Relaxed crystal structures

CsCdAsO4 (P21/m), relaxed in r2SCAN:
{"group": "P2_1/m", "cell": {"a": 5.693, "b": 5.955, "c": 7.877, "beta": 107.77}, "sites": [["Cs", "2e", 0.2063, 0.25, 0.4381], ["Cd", "2e", 0.2983, 0.25, 0.9652], ["As", "2e", 0.7503, 0.25, 0.8534], ["O", "2e", 0.9164, 0.25, 0.7087], ["O", "2e", 0.9547, 0.25, 0.0592], ["O", "4f", 0.4508, 0.5291, 0.1735]]}

CdSnGeAsP (P1), relaxed in r2SCAN:
{"group": "P1", "cell": {"a": 3.906, "b": 5.083, "c": 6.59, "alpha": 112.63, "beta": 90.16, "gamma": 91.12}, "sites": [["Cd", "1a", 0, 0, 0], ["Sn", "1a", 0.7587, 0.5155, 0.3243], ["Ge", "1a", 0.255, 0.2262, 0.7184], ["As", "1a", 0.2666, 0.8696, 0.3354], ["P", "1a", 0.7656, 0.5148, 0.7161]]}

CdSnGeAsP (P1), relaxed in r2SCAN:
{"group": "P1", "cell": {"a": 5.972, "b": 7.176, "c": 7.315, "alpha": 81.38, "beta": 66.01, "gamma": 65.59}, "sites": [["Cd", "1a", 0, 0, 0], ["Cd", "1a", 0.8351, 0.5809, 0.7924], ["Sn", "1a", 0.6031, 0.1946, 0.5789], ["Ge", "1a", 0.397, 0.7967, 0.3902], ["Sn", "1a", 0.1971, 0.3959, 0.1965], ["P", "1a", 0.1811, 0.2833, 0.8922], ["As", "1a", 0.9742, 0.8984, 0.6759], ["Ge", "1a", 0.7293, 0.5169, 0.4989], ["P", "1a", 0.5373, 0.0771, 0.2931], ["As", "1a", 0.3699, 0.6949, 0.0985]]}

CdSnGeAsP (P1), relaxed in HSEsol:
{"group": "P1", "cell": {"a": 3.866, "b": 5.012, "c": 6.51, "alpha": 112.52, "beta": 90.2, "gamma": 91.14}, "sites": [["Cd", "1a", 0, 0, 0], ["Sn", "1a", 0.7581, 0.5139, 0.3229], ["Ge", "1a", 0.2562, 0.2255, 0.7185], ["As", "1a", 0.2672, 0.8699, 0.3342], ["P", "1a", 0.7657, 0.5152, 0.7155]]}

CdSnGeAsP (P1), relaxed in HSEsol:
{"group": "P1", "cell": {"a": 5.912, "b": 7.111, "c": 7.237, "alpha": 81.31, "beta": 66, "gamma": 65.6}, "sites": [["Cd", "1a", 0, 0, 0], ["Cd", "1a", 0.8352, 0.5812, 0.7928], ["Sn", "1a", 0.6029, 0.1945, 0.5793], ["Ge", "1a", 0.3973, 0.7965, 0.3904], ["Sn", "1a", 0.1985, 0.3958, 0.1962], ["P", "1a", 0.1808, 0.2831, 0.8926], ["As", "1a", 0.9739, 0.8984, 0.6765], ["Ge", "1a", 0.7307, 0.516, 0.4986], ["P", "1a", 0.5378, 0.0776, 0.2936], ["As", "1a", 0.3698, 0.695, 0.0982]]}

CdSnAsP (I212121), relaxed in r2SCAN:
{"group": "I2_12_12_1", "cell": {"a": 5.997, "b": 6.062, "c": 11.829}, "sites": [["Cd", "4c", 0, 0.25, 0.1159], ["Sn", "4c", 0, 0.25, 0.6235], ["As", "4a", 0.2488, 0, 0.25], ["P", "4b", 0.25, 0.5125, 0]]}
